Relaxed surfaces of SrZnTe2 (Pnma)

Miller indices refer to the conventional cell with roughly a = 7.8 Å, b = 4.4 Å, c = 14.3 Å. A slab's termination, or an adsorbate's site, needn't be the most stable one. Unless it was free, the lattice is the bulk crystal's, which may come from another functional.

A (001) slab (4 Sr, 8 Te and 4 Zn atoms), relaxed in r2SCAN+rVV10:
16
Lattice="4.3522 0 0 0 7.8889 0 0 0 29.1656" pbc="T T F"
Te 1.088 1.392 7.684
Zn 3.264 1.852 9.009
Sr 1.088 6.722 9.684
Te 3.264 4.322 10.384
Te 3.264 0.472 11.46
Sr 1.088 2.746 12.522
Zn 3.264 5.962 12.591
Te 1.088 5.703 14.04
Te 3.264 2.186 15.125
Zn 1.088 1.927 16.574
Sr 3.264 5.143 16.643
Te 1.088 7.417 17.706
Te 1.088 3.567 18.781
Sr 3.264 1.167 19.482
Zn 1.088 6.037 20.157
Te 3.264 6.497 21.481

A (101) slab (8 Sr, 16 Te and 8 Zn atoms), relaxed in r2SCAN+rVV10 with the first 14 atoms held:
32
Lattice="4.3522 0 0 0 16.745 0 0 0 29.0729" pbc="T T F"
Te 1.088 9.874 12.233
Sr 1.088 16.127 12.463
Te 3.264 6.114 12.72
Te 3.264 1.924 13.025
Te 3.264 13.6 13.193
Zn 1.088 12.183 13.513
Sr 1.088 4.101 14.414
Sr 3.264 8.927 14.659
Zn 3.264 0.845 15.559
Te 1.088 16.174 15.88
Te 1.088 11.104 16.048
Te 1.088 6.915 16.353
Sr 3.264 13.646 16.61
Te 3.264 3.154 16.84
Te 1.088 12.323 8.418
Te 1.088 7.6 8.988
Zn 3.264 13.678 8.963
Te 1.088 2.904 9.221
Sr 3.264 5.243 9.489
Sr 3.264 10.104 9.728
Te 3.264 15.949 10.042
Zn 3.264 1.774 10.22
Zn 1.088 7.287 11.601
Zn 3.264 5.742 17.472
Zn 1.088 11.254 18.853
Te 1.088 13.825 19.031
Sr 1.088 2.925 19.345
Sr 1.088 7.786 19.584
Te 3.264 10.125 19.852
Te 3.264 5.428 20.084
Zn 1.088 16.095 20.11
Te 3.264 0.705 20.655
